Relaxed structures from a DFT study of these cases:
- an O vacancy with added 2 H near the interface of amorphous HfO2 on amorphous InGaZnO4
- an O vacancy near the interface of amorphous HfO2 on amorphous InGaZnO4

They can include metastable forms and reference structures, such as a clean host or a free molecule. Learned potentials proposed many of the starting structures, and made any amorphous part.

A periodic cell (Ga20H2Hf40In20O159Zn20, charge +4), relaxed in r2SCAN:
261
Lattice="11 0 0 0 11 0 0 0 26.3517" pbc="T T T"
O 7.87 1.07 0.059
O 6.048 8.455 0.066
In 1.699 9.361 0.258
O 5.19 0.118 0.448
O 4.409 5.71 0.413
O 3.428 8.312 0.634
Ga 0.841 4.389 0.701
O 10.337 5.609 0.846
Zn 5.165 2.037 0.942
In 9.531 2.175 0.868
O 0.197 7.972 1.156
Zn 6.961 7.525 1.517
O 7.637 9.797 1.524
O 7.19 5.474 1.573
In 4.853 9.601 1.804
In 1.855 1.107 1.872
In 9.684 9.515 1.883
O 0.713 10.332 1.884
O 0.728 2.902 1.993
O 1.819 5.449 1.953
Zn 7.221 0.601 2.061
In 3.597 6.663 2.099
O 3.624 2.243 2.19
Ga 8.984 5.529 2.201
O 8.729 7.449 2.317
O 6.503 2.435 2.365
Zn 6.044 4.264 2.516
O 9.192 3.698 2.627
Ga 0.653 6.833 2.556
O 9.171 0.978 2.714
O 5.329 7.746 2.708
O 3.214 10.57 2.719
Zn 2.873 3.873 2.827
O 2.004 7.891 3.188
O 4.529 4.944 3.405
O 5.829 10.863 3.428
Ga 1.737 9.717 3.55
Zn 4.247 1.035 3.687
Zn 8.045 2.482 3.704
O 10.441 5.954 3.655
In 0.02 3.833 3.816
O 10.198 9.255 3.966
O 1.18 0.626 4.118
O 1.93 4.08 4.54
O 7.657 5.801 4.497
In 8.99 7.559 4.503
In 10.136 0.345 4.58
In 5.752 6.878 4.556
Ga 6.733 10.227 4.884
O 3.693 6.738 5.011
O 7.084 8.463 5.018
O 6.983 2.925 5.248
O 8.149 0.396 5.313
O 10.252 2.669 5.34
O 2.454 9.618 5.319
O 3.708 1.844 5.413
In 3.636 4.667 5.503
Ga 7.284 4.6 5.849
Ga 2.977 8.03 6.022
In 2.026 0.582 6.094
Zn 5.43 2.039 6.108
O 5.604 5.322 6.224
O 5.833 10.958 6.373
O 9.615 7.489 6.529
O 10.957 10.613 6.457
Zn 0.107 8.727 6.703
Ga 7.709 0.942 7.04
O 1.542 7.481 7.035
Ga 10.605 2.962 7.099
O 4.546 8.282 7.071
O 8.278 4.834 7.425
O 2.919 4.638 7.49
Zn 1.316 5.711 7.5
Ga 4.732 10.033 7.519
Zn 5.432 6.67 7.629
O 0.919 1.708 7.695
O 9.142 2.038 7.825
O 6.458 2.148 7.801
Ga 8.82 6.561 7.851
O 3.031 10.682 7.865
O 0.082 4.413 8.148
O 8.359 10.517 8.071
In 10.314 0.256 8.375
O 7.215 7.286 8.517
O 0.44 9.426 8.898
In 7.874 3.475 9.023
O 5.583 10.359 9.14
Zn 1.982 2.01 9.201
Ga 3.641 4.513 9.18
O 5.115 5.548 9.156
Zn 5.404 1.453 9.327
O 10.101 6.567 9.268
In 7.415 9.208 9.263
Ga 2.243 9.798 9.331
O 3.821 2.651 9.51
Ga 10.528 4.853 9.93
Ga 10.736 8.126 10.041
O 3.493 8.619 10.076
O 9.593 3.322 10.317
O 2.447 5.489 10.344
O 2.087 0.26 10.445
O 6.787 2.408 10.438
O 9.653 0.464 10.528
In 6.274 6.534 10.531
O 9.119 8.836 10.586
O 7.621 5.038 10.665
H 9.609 10.488 10.672
O 1.446 2.647 10.983
O 6.378 8.597 11.04
Ga 4.805 9.723 10.98
Ga 2.856 7.16 11.219
O 1.157 8.038 11.185
O 5.188 0.552 11.342
In 7.493 0.794 11.472
Zn 0.534 0.697 11.561
In 3.465 1.741 11.594
O 0.064 5.088 11.708
Ga 1.813 4.283 11.764
Zn 6.915 3.723 11.938
O 4.602 6.683 11.968
O 3.65 3.803 12.149
In 9.777 3.28 12.424
In 8.843 8.784 12.65
O 10.839 9.927 12.599
O 4.145 9.342 12.688
O 7.872 2.236 12.963
Ga 4.459 5.156 13.002
Ga 0.921 8.445 13.047
O 7.689 10.493 13.043
O 10.852 1.662 13.145
O 2.124 6.787 13.2
H 7.329 6.479 13.319
Zn 5.532 8.191 13.322
O 2.678 1.01 13.357
O 6.218 4.73 13.358
O 10.328 7.475 13.451
O 1.358 4 13.621
O 7.4 7.427 13.571
O 9.598 4.512 14.073
Hf 0.223 5.718 14.082
Zn 3.393 10.335 14.135
Zn 10.347 10.98 14.063
Hf 1.492 2.175 14.49
O 1.839 8.908 14.646
Hf 7.354 1.076 14.717
O 4.189 5.511 14.818
O 5.661 2.379 15.129
Hf 3.041 7.232 15.198
O 4.844 8.245 15.176
Zn 8.407 7.072 15.374
O 8.948 10.986 15.357
O 0.692 0.366 15.513
Hf 5.767 4.372 15.453
O 1.544 5.896 15.692
O 6.035 10.908 15.719
O 8.393 2.442 15.787
O 2.88 2.658 15.876
O 0.102 2.798 15.927
O 7.382 5.449 15.882
O 10.079 6.175 15.886
O 3.357 10.743 16.023
Hf 9.272 4.261 16.226
Hf 4.517 1.315 16.546
O 7.778 8.457 16.527
Hf 9.998 1.2 16.618
Hf 5.891 9.079 16.737
Hf 1.383 9.818 16.714
O 2.546 7.946 17.062
O 10.889 8.34 17.107
O 5.43 4.268 17.393
Hf 1.789 3.38 17.523
Hf 0.672 6.511 17.492
O 10.935 4.445 17.558
O 5.346 7.375 17.765
O 10.517 10.666 17.84
O 5.834 1.464 18.037
O 8.377 4.558 17.983
Hf 9.125 8.866 18.142
Hf 6.762 5.951 18.236
O 9.369 2.057 18.306
O 3.455 2.283 18.277
O 2.285 10.353 18.337
O 2.15 5.214 18.495
O 5.146 9.897 18.481
O 7.998 10.473 18.565
O 1.002 2.074 18.718
O 8.159 7.241 18.989
Hf 3.582 8.547 19.025
Hf 5.199 3.185 19.202
Hf 9.907 3.866 19.313
O 10.622 6.129 19.291
O 1.655 7.799 19.571
Hf 9.686 0.525 19.675
Hf 2.56 0.88 19.723
Hf 6.339 0.272 19.77
O 5.87 5.21 19.778
O 10 8.899 19.974
O 6.848 2.472 20.16
O 4.557 1.286 20.371
Hf 1.449 5.817 20.389
O 8.645 4.841 20.501
O 0.518 0.184 20.6
O 4.276 7.548 20.573
O 3.028 9.92 20.576
O 0.493 4.096 20.724
O 9.702 2.299 20.77
O 4.108 3.839 20.796
O 8.142 0.214 20.938
Hf 9.294 6.756 20.871
Hf 0.8 9.144 21.039
O 2.27 2.003 21.419
O 5.998 9.947 21.412
Hf 4.688 5.711 21.631
Hf 7.571 3.551 21.708
O 0.206 7.053 21.706
O 7.894 7.855 21.776
Hf 0.393 2.305 21.909
O 2.575 5.977 22.007
Hf 4.135 2.357 22.343
O 6.548 5.202 22.294
Hf 4.198 9.255 22.257
Hf 7.923 9.792 22.383
O 2.095 8.721 22.576
O 10.096 9.559 22.553
O 4.036 0.242 22.827
O 6.181 2.443 22.848
O 9.02 5.712 22.816
O 5.09 7.415 23.041
O 8.734 2.938 23.239
O 4.17 4.309 23.215
O 0.591 0.859 23.45
O 0.446 3.459 23.524
Hf 7.291 6.746 23.513
Hf 1.545 7.003 23.475
O 8.531 0.134 24.007
O 7.285 8.775 24.082
O 3.271 2.14 24.301
Hf 9.707 4.46 24.334
Hf 10.409 10.438 24.373
O 6.128 0.323 24.544
O 3.978 9.284 24.468
Hf 7.316 2.012 24.559
O 0.119 6.047 24.601
O 2.965 6.362 24.702
O 5.912 5.901 24.838
Hf 4.129 0.253 24.862
O 0.63 8.647 24.89
Hf 1.211 2.083 25.01
Hf 3.993 4.365 25.187
O 8.509 6.344 25.219
Hf 4.601 7.451 25.27
O 8.265 3.602 25.599
O 5.576 3.091 25.704
Hf 7.291 10.05 25.769
O 10.804 0.814 25.932
O 10.748 3.353 25.905
Hf 10.163 7.287 25.866
O 9.308 9.258 25.897
O 2.258 3.709 26.033
O 2.377 0.411 26.103
Zn 6.914 4.879 26.119

A periodic cell (Ga20H2Hf40In20O159Zn20, charge +4), relaxed in r2SCAN:
261
Lattice="11 0 0 0 11 0 0 0 26.3517" pbc="T T T"
O 7.952 1.065 0.04
O 6.119 8.447 0.027
In 1.759 9.373 0.247
O 5.253 0.111 0.443
O 4.447 5.726 0.404
O 3.485 8.319 0.632
Ga 0.89 4.385 0.7
O 10.382 5.598 0.81
Zn 5.215 2.034 0.947
In 9.591 2.172 0.888
O 0.248 7.97 1.141
Zn 7.004 7.502 1.492
O 7.678 9.794 1.505
O 7.228 5.454 1.574
In 4.917 9.599 1.807
In 1.903 1.104 1.884
In 9.725 9.513 1.866
O 0.762 10.326 1.869
O 0.76 2.892 1.987
O 1.862 5.441 1.955
Zn 7.274 0.592 2.063
In 3.646 6.655 2.111
O 3.671 2.237 2.189
Ga 9.031 5.511 2.164
O 8.774 7.432 2.283
O 6.561 2.414 2.373
Ga 0.694 6.828 2.546
O 9.226 3.682 2.627
Zn 6.116 4.245 2.563
O 9.216 0.957 2.711
O 5.387 7.737 2.693
O 3.269 10.568 2.703
Zn 2.923 3.865 2.835
O 2.047 7.886 3.164
O 4.573 4.917 3.402
O 5.883 10.85 3.433
Ga 1.797 9.708 3.531
O 10.477 5.941 3.63
Zn 4.312 1.031 3.684
Zn 8.091 2.461 3.75
In 0.056 3.823 3.816
O 10.215 9.23 3.934
O 1.217 0.609 4.098
O 1.966 4.063 4.543
O 7.672 5.783 4.497
In 9.019 7.534 4.479
In 10.169 0.309 4.56
In 5.793 6.894 4.568
Ga 6.781 10.23 4.899
O 3.734 6.735 4.951
O 7.133 8.464 5.007
O 8.189 0.404 5.336
O 10.248 2.64 5.312
O 6.977 2.916 5.268
O 2.527 9.597 5.284
O 3.747 1.815 5.403
In 3.669 4.68 5.505
Ga 7.285 4.593 5.857
Ga 3.015 8.003 5.994
In 2.084 0.549 6.064
Zn 5.431 2.029 6.175
O 5.62 5.341 6.244
O 0.022 10.512 6.381
O 5.875 10.94 6.394
O 9.617 7.433 6.511
Zn 0.142 8.622 6.692
O 1.569 7.363 6.926
Ga 7.704 0.915 7.083
Ga 10.594 2.888 7.08
O 4.571 8.262 7.053
O 8.261 4.809 7.447
O 2.943 4.589 7.489
Zn 1.319 5.625 7.487
Ga 4.753 10.014 7.528
O 0.952 1.657 7.633
Zn 5.46 6.673 7.681
Ga 8.786 6.554 7.85
O 3.035 10.625 7.836
O 9.149 1.997 7.854
O 6.43 2.108 7.866
O 0.092 4.312 8.148
O 8.377 10.485 8.082
In 10.383 0.153 8.241
O 7.218 7.287 8.553
O 0.49 9.258 8.803
In 7.75 3.465 9.027
Zn 2.031 1.967 9.158
Ga 3.648 4.507 9.193
O 5.096 5.581 9.207
O 10.075 6.465 9.24
O 5.557 10.325 9.163
In 7.392 9.223 9.304
Ga 2.247 9.746 9.308
Zn 5.452 1.348 9.528
O 3.856 2.67 9.575
Ga 10.47 4.711 9.873
Ga 10.757 8.008 9.993
O 3.466 8.579 10.128
O 10.042 0.253 10.345
O 2.084 0.235 10.368
O 9.487 3.219 10.436
O 2.436 5.465 10.352
O 6.934 2.2 10.498
O 9.169 8.806 10.519
H 9.821 10.289 10.513
In 6.246 6.535 10.645
O 7.495 4.943 10.673
O 1.398 2.661 10.905
O 6.345 8.609 11.049
Ga 4.729 9.704 11.03
O 1.13 8.027 11.205
Ga 2.831 7.108 11.262
O 4.945 0.535 11.382
In 8.549 1.257 11.387
Zn 0.681 0.655 11.645
In 3.347 1.785 11.634
O 10.994 5.132 11.597
Ga 1.692 4.286 11.744
Zn 6.794 3.628 11.929
O 4.562 6.619 12.025
H 6.795 10.505 12.2
O 3.388 3.78 12.382
In 9.8 3.553 12.604
In 8.786 8.696 12.563
O 10.696 9.871 12.647
O 7.671 10.664 12.59
O 4.183 9.31 12.798
O 10.438 1.567 12.862
Ga 0.846 8.424 13.041
O 7.863 2.365 13.055
Ga 4.351 5.126 13.085
O 2.092 6.72 13.213
O 2.239 0.973 13.263
O 5.98 4.374 13.432
O 10.315 7.436 13.484
O 7.393 7.625 13.543
Zn 5.593 8.207 13.498
O 0.936 3.904 13.59
Zn 3.229 10.396 14.038
Zn 10.135 10.983 14.031
O 9.361 4.806 14.13
Hf 0.187 5.785 14.219
Hf 7.042 1.277 14.635
Hf 1.203 2.138 14.615
O 1.786 8.916 14.596
O 4.156 5.526 14.907
Zn 8.264 6.924 15.117
O 8.586 0.071 15.163
Hf 3.066 7.298 15.186
O 5.29 2.271 15.272
O 4.858 8.22 15.325
Hf 5.653 4.285 15.52
O 0.344 0.364 15.567
O 10.467 2.715 15.585
O 1.555 5.972 15.712
O 5.922 10.835 15.666
O 7.917 2.527 15.891
O 7.25 5.412 15.943
O 3.031 10.898 15.896
O 2.379 2.828 15.975
O 10.062 6.161 16.006
Hf 9.152 4.276 16.218
Hf 9.571 1.183 16.545
O 7.824 8.138 16.584
Hf 1.325 9.835 16.665
Hf 4.526 0.982 16.76
Hf 6.055 9.11 16.86
O 2.51 8.01 17.044
O 10.858 8.378 17.149
O 0.022 4.301 17.473
O 5.341 4.317 17.472
Hf 0.656 6.54 17.475
Hf 1.881 3.413 17.807
O 10.069 10.685 17.856
O 8.406 4.639 18.026
O 5.328 7.546 17.975
O 5.99 1.505 18.078
O 4.716 10.181 18.108
Hf 6.771 6.005 18.197
Hf 9.025 8.794 18.177
O 9.338 2.146 18.285
O 3.5 2.176 18.299
O 7.366 10.008 18.334
O 2.019 10.406 18.358
O 2.217 5.309 18.521
O 0.95 2.027 18.891
Hf 3.584 8.554 18.968
O 8.146 7.183 19.108
Hf 5.299 3.198 19.231
Hf 9.961 3.916 19.287
O 10.661 6.08 19.257
O 1.694 7.825 19.576
Hf 10.009 0.7 19.651
Hf 6.453 0.34 19.754
Hf 2.64 0.819 19.79
O 5.957 5.218 19.783
O 10.038 8.777 19.968
O 6.947 2.486 20.225
O 4.657 1.307 20.391
Hf 1.511 5.875 20.402
O 8.733 4.847 20.528
O 3.167 9.936 20.515
O 8.353 0.084 20.613
O 4.316 7.591 20.579
O 0.651 0.156 20.687
O 0.613 4.121 20.677
O 9.793 2.374 20.806
O 4.159 3.858 20.777
Hf 9.33 6.763 20.872
Hf 0.796 9.113 21.047
O 2.358 2.013 21.436
O 6.114 10.014 21.387
Hf 4.751 5.742 21.608
O 0.256 7.043 21.718
Hf 7.66 3.615 21.751
O 7.953 7.869 21.792
Hf 0.499 2.413 21.938
O 2.642 5.995 22.013
Hf 4.275 9.252 22.229
Hf 4.224 2.374 22.346
O 6.596 5.242 22.3
Hf 8.021 9.813 22.313
O 2.172 8.73 22.529
O 10.176 9.565 22.527
O 4.109 0.244 22.813
O 9.045 5.705 22.84
O 6.264 2.473 22.87
O 5.162 7.442 23.036
O 4.234 4.322 23.203
O 8.825 2.963 23.265
O 0.639 0.914 23.449
O 0.541 3.535 23.545
Hf 7.337 6.779 23.533
Hf 1.609 7.029 23.477
O 8.601 0.184 23.918
O 7.377 8.835 24.032
O 3.344 2.15 24.297
Hf 9.757 4.493 24.374
Hf 10.461 10.477 24.359
O 6.19 0.347 24.547
O 4.024 9.287 24.456
Hf 7.399 2.024 24.562
O 0.169 6.085 24.592
O 3.013 6.363 24.694
O 5.957 5.914 24.84
Hf 4.192 0.255 24.85
O 0.693 8.68 24.869
Hf 1.281 2.083 25.026
Hf 4.04 4.372 25.176
O 8.556 6.386 25.23
Hf 4.639 7.456 25.279
O 8.308 3.626 25.613
O 5.623 3.112 25.725
Hf 7.337 10.057 25.752
O 10.87 0.803 25.93
O 10.799 3.334 25.904
Hf 10.214 7.32 25.854
O 9.364 9.293 25.871
O 2.311 3.716 26.034
O 2.441 0.428 26.094
Zn 6.908 4.852 26.132

A periodic cell (Ga20H2Hf40In20O159Zn20, charge +4), relaxed in r2SCAN:
261
Lattice="11 0 0 0 11 0 0 0 26.3517" pbc="T T T"
O 7.887 1.058 0.046
O 6.064 8.44 0.04
In 1.698 9.359 0.253
O 4.393 5.72 0.425
O 5.197 0.105 0.453
Ga 0.828 4.394 0.692
O 3.426 8.313 0.652
Zn 5.183 2.027 0.947
In 9.54 2.161 0.889
O 10.324 5.608 0.851
O 0.191 7.977 1.15
Zn 6.978 7.53 1.509
O 7.634 9.785 1.515
O 7.191 5.469 1.584
In 4.846 9.601 1.815
In 1.858 1.102 1.885
O 1.816 5.455 1.929
In 9.683 9.53 1.889
O 0.711 10.333 1.873
O 0.717 2.89 1.971
Zn 7.232 0.584 2.066
In 3.6 6.661 2.137
O 3.632 2.231 2.17
Ga 8.979 5.523 2.219
O 8.74 7.452 2.319
O 6.526 2.406 2.369
Zn 6.084 4.235 2.545
Ga 0.646 6.826 2.543
O 9.182 3.681 2.632
O 9.185 0.939 2.708
O 5.349 7.748 2.693
O 3.207 10.565 2.727
Zn 2.868 3.865 2.771
O 1.99 7.887 3.184
O 4.534 4.903 3.374
O 5.832 10.849 3.433
Ga 1.705 9.714 3.541
Zn 4.263 1.037 3.677
Zn 8.065 2.446 3.748
O 10.442 5.945 3.652
In 0.021 3.815 3.801
O 10.234 9.254 3.962
O 1.173 0.648 4.104
O 1.931 4.082 4.481
O 7.668 5.812 4.484
In 9.027 7.559 4.512
In 10.147 0.335 4.606
In 5.792 6.918 4.552
O 3.724 6.748 4.92
Ga 6.752 10.242 4.888
O 7.131 8.484 5.012
O 6.94 2.958 5.231
O 8.156 0.431 5.306
O 10.213 2.653 5.306
O 2.421 9.627 5.297
O 3.729 1.851 5.384
In 3.664 4.666 5.418
Ga 7.287 4.618 5.842
Ga 2.99 8.033 5.938
In 2.053 0.6 6.065
Zn 5.426 2.047 6.14
O 5.613 5.355 6.23
O 5.884 10.971 6.393
O 9.621 7.48 6.545
O 10.977 10.591 6.475
Zn 0.134 8.702 6.738
O 1.576 7.44 6.949
O 4.578 8.341 6.929
Ga 7.7 0.902 7.068
Ga 10.586 2.932 7.067
O 2.857 4.546 7.334
O 8.269 4.836 7.417
Zn 1.283 5.674 7.378
Zn 5.486 6.772 7.55
Ga 4.795 10.031 7.546
O 0.94 1.722 7.628
O 9.133 2.024 7.817
O 6.438 2.122 7.827
O 3.102 10.739 7.825
Ga 8.835 6.545 7.876
O 0.054 4.404 8.083
O 8.394 10.486 8.07
In 10.351 0.226 8.396
O 7.212 7.264 8.556
O 0.491 9.337 8.887
In 7.871 3.435 8.995
Ga 3.566 4.544 9.017
Zn 2.026 2.077 9.108
O 4.663 5.992 9.094
O 5.671 10.214 9.167
O 10.139 6.573 9.26
In 7.514 9.18 9.315
Ga 2.239 9.911 9.259
Zn 5.441 1.401 9.401
O 3.851 2.755 9.441
Ga 10.624 4.866 9.887
O 3.46 8.743 10.047
O 2.221 5.453 10.101
Ga 10.748 8.134 10.104
O 2.045 0.356 10.351
O 9.944 0.489 10.417
O 6.914 2.221 10.437
O 9.54 3.458 10.364
O 7.27 4.877 10.508
In 6.09 6.462 10.485
O 9.085 8.673 10.675
Ga 2.872 7.103 10.761
O 1.411 2.74 10.895
O 6.292 8.526 11.059
Ga 4.738 9.791 11.051
O 4.913 0.62 11.151
In 8.207 0.95 11.332
O 1.187 7.89 11.26
Zn 0.522 0.848 11.455
In 3.367 1.859 11.546
Ga 1.772 4.357 11.717
O 0.068 5.161 11.714
O 4.368 6.657 11.796
Zn 6.797 3.585 11.891
H 6.619 8.328 11.991
O 3.563 3.924 12.094
In 9.829 3.466 12.485
In 8.954 8.988 12.72
O 10.936 9.834 12.67
O 4.346 9.482 12.84
O 8.009 2.346 12.943
O 7.68 10.694 12.89
Ga 4.405 5.265 12.978
O 10.87 1.719 13.113
Ga 1.085 8.39 13.107
O 2.647 1.071 13.334
O 6.077 4.571 13.309
O 7.29 7.987 13.401
O 2.034 6.758 13.511
O 1.375 3.98 13.625
O 10.386 7.557 13.849
Zn 10.496 0.035 14.042
Zn 5.87 9.289 13.995
Zn 3.323 10.437 14.143
O 9.658 4.625 14.151
Hf 0.442 5.642 14.342
Hf 1.504 2.19 14.52
Hf 7.407 1.125 14.599
O 1.955 8.973 14.705
O 4.247 5.551 14.817
H 10.25 7.753 14.8
Zn 7.571 7.019 14.964
O 5.659 2.284 15.114
O 8.995 0.02 15.244
Hf 3.183 7.273 15.312
Hf 5.736 4.292 15.4
O 4.95 8.245 15.425
O 6.156 10.709 15.49
O 0.718 0.413 15.553
O 8.408 2.465 15.765
O 7.368 5.369 15.823
O 2.899 2.712 15.894
O 0.097 2.858 15.927
O 1.764 5.739 15.921
O 10.285 6.111 16.041
O 3.36 10.82 16.056
Hf 9.289 4.327 16.237
O 7.789 8.115 16.544
Hf 9.967 1.242 16.586
Hf 4.469 1.367 16.575
Hf 1.381 9.815 16.726
Hf 6.081 9.179 17.022
O 2.559 7.948 17.136
O 10.934 8.326 17.062
O 5.42 4.255 17.362
Hf 1.784 3.388 17.567
Hf 0.724 6.494 17.572
O 10.935 4.368 17.7
O 10.369 10.628 17.754
O 5.867 1.449 17.997
O 8.355 4.548 17.997
O 5.368 7.478 17.961
Hf 9.112 8.736 18.082
Hf 6.784 5.974 18.23
O 9.311 1.953 18.328
O 3.47 2.279 18.29
O 7.584 10.075 18.277
O 2.192 10.323 18.383
O 2.17 5.162 18.616
O 4.969 10.005 18.555
O 0.997 1.98 18.683
O 8.186 7.188 19.087
Hf 3.588 8.513 19.054
Hf 5.232 3.194 19.2
Hf 9.849 3.742 19.332
O 10.618 6.185 19.328
O 1.668 7.762 19.615
Hf 6.314 0.255 19.738
Hf 9.872 0.416 19.669
Hf 2.594 0.843 19.745
O 5.902 5.203 19.758
O 10.043 9.1 19.871
O 6.863 2.462 20.171
O 4.581 1.287 20.377
Hf 1.408 5.776 20.442
O 8.652 4.765 20.539
O 4.281 7.553 20.641
O 3.026 9.903 20.606
O 8.179 0.056 20.683
O 0.631 0.181 20.661
O 0.426 4.067 20.739
O 9.763 2.167 20.78
O 4.165 3.841 20.809
Hf 9.276 6.663 20.923
Hf 0.834 9.116 21.048
O 2.295 2.044 21.392
O 6.01 9.976 21.434
Hf 7.504 3.566 21.741
Hf 4.666 5.718 21.651
O 0.177 7.071 21.736
O 7.922 7.852 21.781
Hf 0.418 2.277 21.926
O 2.553 5.958 22.039
O 6.527 5.235 22.3
Hf 4.204 9.252 22.285
Hf 7.942 9.795 22.329
Hf 4.132 2.357 22.358
O 10.114 9.588 22.515
O 2.109 8.705 22.598
O 4.029 0.245 22.837
O 8.991 5.702 22.841
O 6.165 2.434 22.871
O 5.097 7.425 23.083
O 8.718 2.943 23.222
O 4.16 4.31 23.229
O 0.626 0.844 23.463
O 0.435 3.445 23.538
Hf 7.269 6.773 23.544
Hf 1.531 7.004 23.507
O 8.536 0.161 23.944
O 7.31 8.805 24.048
O 3.271 2.142 24.312
Hf 9.703 4.439 24.34
Hf 10.4 10.441 24.36
O 3.967 9.287 24.491
O 6.127 0.323 24.553
Hf 7.327 2 24.566
O 0.096 6.039 24.612
O 2.949 6.357 24.718
Hf 4.128 0.256 24.876
O 5.897 5.888 24.852
O 0.62 8.64 24.885
Hf 1.211 2.075 25.029
Hf 3.995 4.361 25.203
O 8.48 6.37 25.238
Hf 4.583 7.442 25.302
O 8.257 3.602 25.591
O 5.576 3.088 25.716
Hf 7.285 10.043 25.76
O 10.794 0.803 25.921
O 10.735 3.344 25.91
Hf 10.145 7.291 25.874
O 9.303 9.269 25.878
O 2.251 3.71 26.035
O 2.375 0.411 26.111
Zn 6.91 4.876 26.133
